Relaxed surfaces of BiAsSe2 (R-3m)

Miller indices refer to the conventional cell with roughly a = 3.7 Å, c = 26.7 Å. A slab's termination, or an adsorbate's site, needn't be the most stable one. Unless it was free, the lattice is the bulk crystal's, which may come from another functional.

A (11-26) slab (7 As, 7 Bi and 14 Se atoms), relaxed in PBEsol with the first 10 atoms held:
28
Lattice="6.3639 0 0 2.1213 9.6538 0 0 0 26.8416" pbc="T T F"
Bi 2.121 4.06 11.722
As 3.182 8.887 11.722
Se 5.303 0.702 12.327
Se 2.121 6.719 12.816
Bi 5.303 3.361 13.421
As 6.364 8.188 13.421
Se 2.121 0.003 14.025
Se 5.303 6.02 14.515
Bi 2.121 2.662 15.12
As 3.182 7.489 15.12
Se 2.438 3.142 7.41
As 1.36 1.273 8.405
Se 5.502 2.158 8.679
Bi 1.937 5.311 8.917
Se 2.192 8.294 9.428
As 6.581 9.585 10.05
Bi 5.583 4.505 10.137
Se 2.159 1.469 10.698
Se 5.343 7.505 11.071
Se 7.384 8.871 15.771
Se 2.083 5.254 16.144
Bi 5.024 2.217 16.704
As 6.147 6.791 16.792
Se 4.172 8.082 17.413
Bi 2.305 1.411 17.924
Se 5.104 4.564 18.162
As 2.882 5.449 18.436
Se 1.804 3.58 19.431

A (11-26) slab (14 As, 14 Bi and 28 Se atoms), relaxed in PBEsol with the first 20 atoms held:
56
Lattice="9.8841 0 0 -2.7316 12.4312 0 0 0 26.3519" pbc="T T F"
Se 4.556 2.087 11.232
Se 3.19 8.303 11.232
Se 1.231 0.271 11.722
Se -0.135 6.486 11.722
As 2.21 2.658 12.327
Bi 7.153 2.658 12.327
As 0.845 8.873 12.327
Bi 5.787 8.873 12.327
Se 3.19 5.045 12.931
Se 1.824 11.26 12.931
Se -0.135 3.228 13.421
Se -1.5 9.444 13.421
As 0.845 5.615 14.025
Bi 5.787 5.615 14.025
As -0.521 11.831 14.025
Bi 4.421 11.831 14.025
Se 3.19 1.787 14.63
Se 1.824 8.002 14.63
Se 8.384 6.186 15.12
Se 7.018 12.402 15.12
As 3.863 6.331 7.494
Se 4.687 8.642 7.811
Se 6.166 2.394 7.92
Se 1.6 6.607 8.069
Bi 9.588 0.767 8.156
Se 2.429 0.523 8.263
As 4.008 2.834 8.954
As 2.645 9.302 9.059
Se 3.247 11.664 9.161
Bi 8.229 3.376 9.41
Bi 7.023 9.333 9.448
Se 4.601 5.349 9.637
Se 1.323 3.502 10
Se -0.098 9.681 10.019
As 2.091 5.774 10.514
As 0.633 12.062 10.483
Bi 7.145 6.374 10.602
Bi 5.534 12.216 10.718
Bi 6.04 2.272 15.634
Bi 4.428 8.115 15.75
As -0.401 8.715 15.837
As 1.056 2.427 15.868
Se 1.788 4.808 16.332
Se 0.366 10.987 16.351
Se 6.972 9.14 16.714
Bi 4.551 5.156 16.904
Bi 3.345 11.113 16.942
Se 8.326 2.825 17.191
As -0.956 5.186 17.293
As -2.319 11.654 17.398
Se 1.992 1.534 18.089
Bi 4.717 1.29 18.196
Se 0.09 7.882 18.283
Se 5.407 12.095 18.432
Se 6.886 5.846 18.541
As 7.711 8.157 18.858

A (01-15) slab (12 As, 12 Bi and 24 Se atoms), relaxed in PBEsol with the first 18 atoms held:
48
Lattice="7.3484 0 0 1.8371 10.3837 0 0 0 30.8739" pbc="T T F"
Bi 1.837 7.133 12.701
Bi 5.511 7.133 12.701
Se 3.674 3.036 13.968
Se 7.348 3.036 13.968
As 1.837 1.129 14.069
As 5.511 1.129 14.069
Se 1.837 9.605 14.17
Se 5.511 9.605 14.17
Bi 3.674 5.508 15.437
Bi 7.348 5.508 15.437
Se 1.837 1.411 16.704
Se 5.511 1.411 16.704
As 1.837 9.888 16.805
As 5.511 9.888 16.805
Se 3.674 7.98 16.905
Se 7.348 7.98 16.905
Bi 1.837 3.883 18.173
Bi 5.511 3.883 18.173
Bi 9.003 9.823 8.092
Se 3.748 6.317 8.202
Se 7.519 6.682 8.197
Se 7.442 2.105 8.592
As 5.416 4.451 8.622
As 1.838 4.835 8.638
Se 3.716 2.698 8.66
Bi 3.697 8.552 10.075
Bi 7.116 8.578 10.116
As 7.379 2.396 11.068
Se 5.585 4.616 11.065
Se 1.77 4.722 11.061
As 3.686 2.836 11.214
Se 1.908 0.753 11.42
Se 5.457 0.862 11.465
Se 5.565 10.155 19.409
Se 9.114 10.263 19.454
As 7.336 8.181 19.66
Se 1.904 6.295 19.813
Se 5.438 6.401 19.808
As 3.644 8.621 19.806
Bi 3.906 2.439 20.757
Bi 7.326 2.464 20.799
As 1.836 6.182 22.236
Se 7.307 8.319 22.214
As 5.606 6.566 22.252
Se 3.581 8.912 22.282
Se 3.504 4.335 22.677
Se 7.274 4.7 22.672
Bi 2.019 1.194 22.782

A (10-11) slab (10 As, 10 Bi and 20 Se atoms), relaxed in PBEsol with the first 22 atoms held:
40
Lattice="7.3484 0 0 -1.8371 8.9901 0 0 0 30.2586" pbc="T T F"
Se 1.837 3.231 11.63
Se 5.511 3.231 11.63
Bi 1.837 0.375 11.97
Bi 5.511 0.375 11.97
Se 0 6.51 12.309
Se 3.674 6.51 12.309
As 1.837 5.058 13.549
As 5.511 5.058 13.549
Se 0 3.606 14.79
Se 3.674 3.606 14.79
Bi 0 0.751 15.129
Bi 3.674 0.751 15.129
Se 1.837 6.886 15.469
Se 5.511 6.886 15.469
As 0 5.434 16.709
As 3.674 5.434 16.709
Se 1.837 3.981 17.95
Se 5.511 3.981 17.95
Bi 1.837 1.126 18.289
Bi 5.511 1.126 18.289
Se 0 7.261 18.628
Se 3.674 7.261 18.628
As 1.687 3.729 7.449
Se -0.291 2.844 8.435
Se 3.56 2.545 8.532
Se 1.835 5.806 8.761
Se 5.473 6.069 8.996
Bi 5.128 8.854 9.105
Bi 0.876 8.971 9.06
As -0.083 4.679 10.3
As 3.681 4.665 10.349
As 1.83 5.827 19.91
As 5.594 5.812 19.958
Bi 4.635 1.52 21.199
Bi 0.384 1.638 21.153
Se 0.038 4.423 21.263
Se 3.677 4.686 21.498
Se 1.952 7.947 21.727
Se -1.546 7.647 21.823
As 3.825 6.763 22.809

A (11-23) slab (14 As, 14 Bi and 28 Se atoms), relaxed in PBEsol with the first 18 atoms held:
56
Lattice="9.1759 0 0 1.4712 12.6424 0 0 0 27.0557" pbc="T T F"
Bi 7.705 0.171 11.728
Bi 8.44 6.492 11.728
Se 2.062 6.167 12.308
Se 2.797 12.488 12.308
As 3.117 1.773 12.628
As 3.852 8.094 12.628
Se 4.907 3.7 12.948
Se 5.643 10.021 12.948
Bi 7.705 3.375 13.528
Bi 8.44 9.696 13.528
Se 1.326 3.049 14.107
Se 2.062 9.37 14.107
As 3.117 4.976 14.428
As 3.852 11.298 14.428
Se 4.172 0.582 14.748
Se 4.907 6.904 14.748
Bi 6.969 0.257 15.327
Bi 7.705 6.578 15.327
Se 6.867 6.564 7.481
As 6.249 11.024 7.532
Se 6.293 0.357 7.681
Se 4.17 12.026 8.213
Se 3.234 5.781 8.369
As 4.988 7.518 8.69
Bi 9.209 6.326 8.786
Bi 10.117 12.367 8.911
As 4.412 1.674 9.079
Se 5.842 3.715 9.214
Se 6.591 9.865 9.603
Bi 9.429 9.595 10.166
Se 2.273 2.775 10.29
Bi 8.432 3.527 10.274
Se 3.007 9.131 10.381
As 3.846 4.799 10.584
As 4.558 11.109 10.704
Se 5.636 6.841 10.964
Se 4.934 0.497 11.127
Se 1.299 6.253 15.929
Se 2.069 12.55 16.092
As 3.147 8.282 16.352
As 2.387 1.95 16.471
Se 4.698 10.261 16.675
Bi 6.977 3.222 16.782
Se 3.961 3.974 16.765
Bi 7.451 9.797 16.89
Se 1.114 9.526 17.452
Se 0.392 3.035 17.841
As 1.821 5.075 17.977
Bi 6.764 7.024 18.145
Bi 6.2 0.423 18.27
As 2.716 11.873 18.366
Se 3 0.968 18.686
Se 3.535 7.366 18.843
Se 9.116 6.392 19.375
As 1.455 8.367 19.524
Se 8.542 0.185 19.575
